Relaxed structures: Cu(001) on TaN(001) (rock salt structure)

The metal film is strained to fit the substrate, and the learned potential PET-MAD placed it. DFT then relaxed the substrate's upper half and the film's two nearest planes, with the rest of the film rigid.

The substrate's slab alone (20 N and 20 Ta atoms), relaxed in r2SCAN+rVV10:
40
Lattice="3.1021 6.2042 0 -6.2042 3.1021 0 0 0 26.0137" pbc="T T F"
N -1.56 1.561 5.5
N -4.662 4.663 5.5
N -1.56 4.663 5.5
N 1.542 4.663 5.5
N -1.56 7.765 5.5
Ta -0.009 0.009 5.83
Ta -3.111 3.111 5.83
Ta -0.009 3.111 5.83
Ta -3.111 6.213 5.83
Ta -0.009 6.213 5.83
N 0 0 7.877
Ta -1.551 1.551 7.877
N -3.102 3.102 7.877
N 0 3.102 7.877
Ta -4.653 4.653 7.877
Ta -1.551 4.653 7.877
Ta 1.551 4.653 7.877
N -3.102 6.204 7.877
N 0 6.204 7.877
Ta -1.551 7.755 7.877
N 1.607 4.679 10.047
N -1.541 7.715 10.047
N -1.552 1.555 10.073
N -1.596 4.638 10.051
N -4.665 4.709 10.052
Ta -6.146 3.116 10.22
Ta -3.156 3.106 10.22
Ta 0.002 3.161 10.223
Ta -3.1 6.204 10.183
Ta -0.004 6.157 10.223
Ta -1.554 1.553 12.167
Ta -4.698 4.617 12.162
Ta -1.508 4.617 12.162
Ta 1.505 4.69 12.158
Ta -1.518 7.804 12.158
N -3.103 6.207 12.376
N -3.088 3.134 12.538
N 0.02 3.086 12.547
N -0.029 6.227 12.538
N 3.078 6.181 12.54

The substrate's slab alone (20 N and 20 Ta atoms), relaxed in r2SCAN+rVV10:
40
Lattice="3.1021 6.2042 0 -6.2042 3.1021 0 0 0 26.0137" pbc="T T F"
N -1.56 1.561 5.5
N -4.662 4.663 5.5
N -1.56 4.663 5.5
N 1.542 4.663 5.5
N -1.56 7.765 5.5
Ta -0.009 0.009 5.83
Ta -3.111 3.111 5.83
Ta -0.009 3.111 5.83
Ta -3.111 6.213 5.83
Ta -0.009 6.213 5.83
N 0 0 7.877
Ta -1.551 1.551 7.877
N -3.102 3.102 7.877
N 0 3.102 7.877
Ta -4.653 4.653 7.877
Ta -1.551 4.653 7.877
Ta 1.551 4.653 7.877
N -3.102 6.204 7.877
N 0 6.204 7.877
Ta -1.551 7.755 7.877
N -1.547 1.558 10.061
N -4.649 4.66 10.061
N -1.547 4.66 10.061
N 1.555 4.66 10.061
N -1.547 7.763 10.061
Ta 0.003 0.007 10.219
Ta -3.099 3.109 10.219
Ta 0.003 3.109 10.219
Ta -3.099 6.211 10.219
Ta 0.003 6.211 10.219
Ta -1.554 1.55 12.171
Ta -4.656 4.652 12.171
Ta -1.554 4.652 12.171
Ta 1.548 4.652 12.171
Ta -1.554 7.755 12.171
N -0.001 0 12.527
N -3.103 3.102 12.527
N -0.001 3.102 12.527
N -3.103 6.204 12.527
N -0.001 6.204 12.527

The strained film alone (32 Cu atoms), relaxed in r2SCAN+rVV10:
32
Lattice="3.1021 6.2042 0 -6.2042 3.1021 0 0 0 26.0137" pbc="T T F"
Cu 0.302 0.911 14.592
Cu -2.8 2.462 14.592
Cu -0.474 3.237 14.592
Cu 1.853 4.013 14.592
Cu -3.576 4.788 14.592
Cu -1.249 5.564 14.592
Cu 1.077 6.339 14.592
Cu -2.025 7.891 14.592
Cu -1.249 1.686 16.392
Cu 1.078 2.462 16.392
Cu -4.351 3.237 16.392
Cu -2.024 4.013 16.392
Cu 0.302 4.788 16.392
Cu 2.629 5.564 16.392
Cu -2.8 6.339 16.392
Cu -0.473 7.115 16.392
Cu 0.302 0.911 18.254
Cu -2.8 2.462 18.254
Cu -0.473 3.238 18.254
Cu 1.853 4.013 18.254
Cu -3.576 4.789 18.254
Cu -1.249 5.564 18.254
Cu 1.078 6.34 18.254
Cu -2.025 7.891 18.254
Cu -1.249 1.687 20.035
Cu 1.078 2.462 20.035
Cu -4.351 3.238 20.035
Cu -2.025 4.013 20.035
Cu 0.302 4.789 20.035
Cu 2.629 5.564 20.035
Cu -2.8 6.34 20.035
Cu -0.473 7.115 20.035
